Relaxed structures from a DFT study of NiCl adsorbed on Ni-terminated δ-Ni2Si(100) (axes b < a < c)

They can include metastable forms and reference structures, such as a clean host or a free molecule. Learned potentials proposed many of the starting structures, and made any amorphous part.

A slab (ClNi49Si24), relaxed in rev-vdW-DF2 with the first 32 atoms held:
74
Lattice="10.2355 0 0 -0.551 10.2207 0 0 0 22.5" pbc="T T F"
Ni 0.311 1.679 6
Ni 7.85 4.234 6
Ni 5.154 6.789 6
Ni 2.457 9.344 6
Ni 4.737 0.949 6.646
Ni 2.041 3.504 6.646
Ni 9.58 6.059 6.646
Ni 6.883 8.614 6.646
Si 9.008 0.055 6.872
Si 6.311 2.61 6.872
Si 3.615 5.165 6.872
Si 0.918 7.72 6.872
Si 2.542 1.332 7.232
Si -0.155 3.887 7.232
Si 7.384 6.443 7.232
Si 4.687 8.998 7.232
Ni 8.507 2.226 7.459
Ni 5.81 4.782 7.459
Ni 3.114 7.337 7.459
Ni 0.417 9.892 7.459
Ni 6.777 0.401 8.104
Ni 4.081 2.956 8.104
Ni 1.384 5.511 8.104
Ni 8.923 8.067 8.104
Ni 0.762 2.154 8.508
Ni 8.3 4.709 8.508
Ni 5.604 7.264 8.508
Ni 2.907 9.819 8.508
Ni 9.268 0.329 9.154
Ni 6.571 2.884 9.154
Ni 3.874 5.439 9.154
Ni 1.178 7.994 9.154
Si 2.287 3.763 9.177
Si 5.011 1.214 9.357
Si 9.83 6.347 9.356
Si 7.145 8.891 9.363
Si 8.725 2.455 9.805
Si 6.042 5.017 9.78
Si 3.336 7.581 9.78
Si 0.633 10.122 9.805
Ni 2.785 1.567 9.886
Ni 0.067 4.143 9.886
Ni 7.616 6.689 9.937
Ni 4.921 9.242 9.937
Ni 7.19 0.842 10.558
Ni 4.552 3.347 10.573
Ni 1.749 6.003 10.573
Ni 9.341 8.502 10.558
Ni 7.889 4.269 11.044
Ni 2.49 9.385 11.044
Ni 0.329 1.697 11.076
Ni 5.189 6.827 11.051
Ni 2.061 3.526 11.329
Ni 4.707 0.95 11.61
Ni 9.582 6.029 11.609
Ni 6.861 8.591 11.592
Si 3.607 5.157 11.921
Si 2.534 1.253 12.175
Si 10.002 3.875 12.175
Ni 5.803 4.742 12.236
Ni 3.075 7.328 12.236
Ni 8.45 2.181 12.274
Si 7.377 6.422 12.265
Si 4.667 8.989 12.266
Ni 0.375 9.832 12.274
Si 8.376 10.19 12.334
Si 6.189 2.525 12.37
Si 0.839 7.593 12.371
Ni 6.73 0.35 12.934
Ni 8.874 8.016 12.934
Ni 3.875 3.015 12.961
Ni 1.454 5.31 12.962
Ni 1.139 2.552 13.376
Cl 2.369 3.846 14.68

A slab (ClNi49Si24), relaxed in rev-vdW-DF2 with the first 32 atoms held:
74
Lattice="10.2355 0 0 -0.551 10.2207 0 0 0 22.5" pbc="T T F"
Ni 0.311 1.679 6
Ni 7.85 4.234 6
Ni 5.154 6.789 6
Ni 2.457 9.344 6
Ni 4.737 0.949 6.646
Ni 2.041 3.504 6.646
Ni 9.58 6.059 6.646
Ni 6.883 8.614 6.646
Si 9.008 0.055 6.872
Si 6.311 2.61 6.872
Si 3.615 5.165 6.872
Si 0.918 7.72 6.872
Si 2.542 1.332 7.232
Si -0.155 3.887 7.232
Si 7.384 6.443 7.232
Si 4.687 8.998 7.232
Ni 8.507 2.226 7.459
Ni 5.81 4.782 7.459
Ni 3.114 7.337 7.459
Ni 0.417 9.892 7.459
Ni 6.777 0.401 8.104
Ni 4.081 2.956 8.104
Ni 1.384 5.511 8.104
Ni 8.923 8.067 8.104
Ni 0.762 2.154 8.508
Ni 8.3 4.709 8.508
Ni 5.604 7.264 8.508
Ni 2.907 9.819 8.508
Ni 9.268 0.329 9.154
Ni 6.571 2.884 9.154
Ni 3.874 5.439 9.154
Ni 1.178 7.994 9.154
Si 5 1.223 9.35
Si 2.3 3.781 9.336
Si 9.841 6.336 9.351
Si 7.141 8.892 9.362
Si 6.067 5.034 9.702
Si 8.725 2.483 9.798
Si 3.346 7.576 9.79
Si 0.657 10.136 9.789
Ni 2.795 1.597 9.926
Ni 0.072 4.136 9.93
Ni 7.628 6.696 9.936
Ni 4.914 9.245 9.956
Ni 7.196 0.834 10.538
Ni 1.789 5.972 10.543
Ni 9.336 8.509 10.537
Ni 4.596 3.487 10.625
Ni 0.334 1.704 11.044
Ni 5.189 6.69 10.984
Ni 7.749 4.303 11.106
Ni 2.52 9.388 11.053
Ni 4.722 0.961 11.589
Ni 2.001 3.458 11.556
Ni 9.568 6.02 11.588
Ni 6.825 8.596 11.593
Si 3.543 5.073 12.143
Si 8.945 0.001 12.242
Ni 8.468 2.219 12.195
Ni 3.124 7.294 12.208
Ni 0.396 9.846 12.198
Si 2.515 1.305 12.254
Si 6.23 2.594 12.259
Si -0.177 3.864 12.266
Si 7.409 6.426 12.251
Si 0.874 7.632 12.292
Si 4.635 9.048 12.322
Ni 5.767 4.794 12.699
Ni 6.753 0.41 12.915
Ni 3.992 2.912 12.934
Ni 1.371 5.444 12.897
Ni 8.898 8.053 12.9
Ni 5.577 7.267 13.365
Cl 5.434 5.606 14.813

A slab (ClNi49Si24), relaxed in rev-vdW-DF2 with the first 32 atoms held:
74
Lattice="10.2355 0 0 -0.551 10.2207 0 0 0 22.5" pbc="T T F"
Ni 0.311 1.679 6
Ni 7.85 4.234 6
Ni 5.154 6.789 6
Ni 2.457 9.344 6
Ni 4.737 0.949 6.646
Ni 2.041 3.504 6.646
Ni 9.58 6.059 6.646
Ni 6.883 8.614 6.646
Si 9.008 0.055 6.872
Si 6.311 2.61 6.872
Si 3.615 5.165 6.872
Si 0.918 7.72 6.872
Si 2.542 1.332 7.232
Si -0.155 3.887 7.232
Si 7.384 6.443 7.232
Si 4.687 8.998 7.232
Ni 8.507 2.226 7.459
Ni 5.81 4.782 7.459
Ni 3.114 7.337 7.459
Ni 0.417 9.892 7.459
Ni 6.777 0.401 8.104
Ni 4.081 2.956 8.104
Ni 1.384 5.511 8.104
Ni 8.923 8.067 8.104
Ni 0.762 2.154 8.508
Ni 8.3 4.709 8.508
Ni 5.604 7.264 8.508
Ni 2.907 9.819 8.508
Ni 9.268 0.329 9.154
Ni 6.571 2.884 9.154
Ni 3.874 5.439 9.154
Ni 1.178 7.994 9.154
Si 9.825 6.318 9.175
Si 4.999 1.225 9.361
Si 2.314 3.769 9.356
Si 7.133 8.902 9.355
Si 8.723 2.457 9.805
Si 6.029 5.01 9.805
Si 3.346 7.572 9.781
Si 0.639 10.136 9.781
Ni 2.775 1.577 9.937
Ni 0.088 4.123 9.887
Ni 7.606 6.698 9.886
Ni 4.919 9.244 9.936
Ni 7.195 0.837 10.557
Ni 4.494 3.397 10.557
Ni 1.856 5.902 10.573
Ni 9.286 8.559 10.574
Ni 0.343 1.719 11.043
Ni 5.194 6.824 11.044
Ni 7.869 4.254 11.077
Ni 2.492 9.38 11.053
Ni 9.602 6.082 11.327
Ni 4.713 0.924 11.59
Ni 2.01 3.504 11.609
Ni 6.885 8.584 11.608
Si 0.913 7.713 11.919
Si -0.163 3.808 12.176
Si 7.305 6.431 12.175
Ni 3.108 7.295 12.237
Ni 0.377 9.883 12.237
Si 2.521 1.322 12.265
Ni 8.463 2.168 12.274
Si 6.228 2.523 12.33
Ni 5.753 4.736 12.273
Si 4.679 8.976 12.265
Si 3.491 5.078 12.369
Si 8.377 10.148 12.369
Ni 6.726 0.349 12.933
Ni 4.032 2.903 12.933
Ni 1.178 5.57 12.962
Ni 8.994 7.863 12.962
Ni 8.681 5.112 13.375
Cl -0.325 6.407 14.682

A slab (ClNi49Si24), relaxed in rev-vdW-DF2 with the first 32 atoms held:
74
Lattice="10.2355 0 0 -0.551 10.2207 0 0 0 22.5" pbc="T T F"
Ni 0.311 1.679 6
Ni 7.85 4.234 6
Ni 5.154 6.789 6
Ni 2.457 9.344 6
Ni 4.737 0.949 6.646
Ni 2.041 3.504 6.646
Ni 9.58 6.059 6.646
Ni 6.883 8.614 6.646
Si 9.008 0.055 6.872
Si 6.311 2.61 6.872
Si 3.615 5.165 6.872
Si 0.918 7.72 6.872
Si 2.542 1.332 7.232
Si -0.155 3.887 7.232
Si 7.384 6.443 7.232
Si 4.687 8.998 7.232
Ni 8.507 2.226 7.459
Ni 5.81 4.782 7.459
Ni 3.114 7.337 7.459
Ni 0.417 9.892 7.459
Ni 6.777 0.401 8.104
Ni 4.081 2.956 8.104
Ni 1.384 5.511 8.104
Ni 8.923 8.067 8.104
Ni 0.762 2.154 8.508
Ni 8.3 4.709 8.508
Ni 5.604 7.264 8.508
Ni 2.907 9.819 8.508
Ni 9.268 0.329 9.154
Ni 6.571 2.884 9.154
Ni 3.874 5.439 9.154
Ni 1.178 7.994 9.154
Si 5.004 1.23 9.374
Si 2.302 3.778 9.36
Si 9.836 6.33 9.362
Si 7.142 8.89 9.36
Si 8.731 2.456 9.779
Si 6.027 5.018 9.779
Si 3.343 7.582 9.789
Si 0.649 10.134 9.789
Ni 2.781 1.582 9.936
Ni 0.086 4.13 9.944
Ni 7.614 6.696 9.944
Ni 4.924 9.25 9.936
Ni 7.207 0.82 10.547
Ni 4.476 3.408 10.547
Ni 1.802 5.955 10.543
Ni 9.344 8.508 10.543
Ni 7.894 4.28 10.935
Ni 0.349 1.733 11.045
Ni 5.206 6.829 11.045
Ni 2.524 9.415 11.047
Ni 4.758 0.97 11.617
Ni 2.01 3.483 11.603
Ni 9.552 6.03 11.598
Ni 6.863 8.582 11.603
Ni 8.464 2.202 12.19
Ni 5.788 4.737 12.19
Si 3.56 5.109 12.249
Ni 3.096 7.33 12.201
Si 0.858 7.657 12.244
Ni 0.411 9.874 12.2
Si 8.404 10.217 12.249
Si 2.546 1.327 12.267
Si -0.172 3.871 12.307
Si 7.369 6.425 12.308
Si 4.682 9.001 12.267
Si 6.271 2.567 12.52
Ni 6.768 0.361 12.932
Ni 4.041 2.944 12.932
Ni 1.368 5.495 12.907
Ni 8.907 8.049 12.908
Ni 8.045 4.439 13.35
Cl 8.1 4.489 15.45
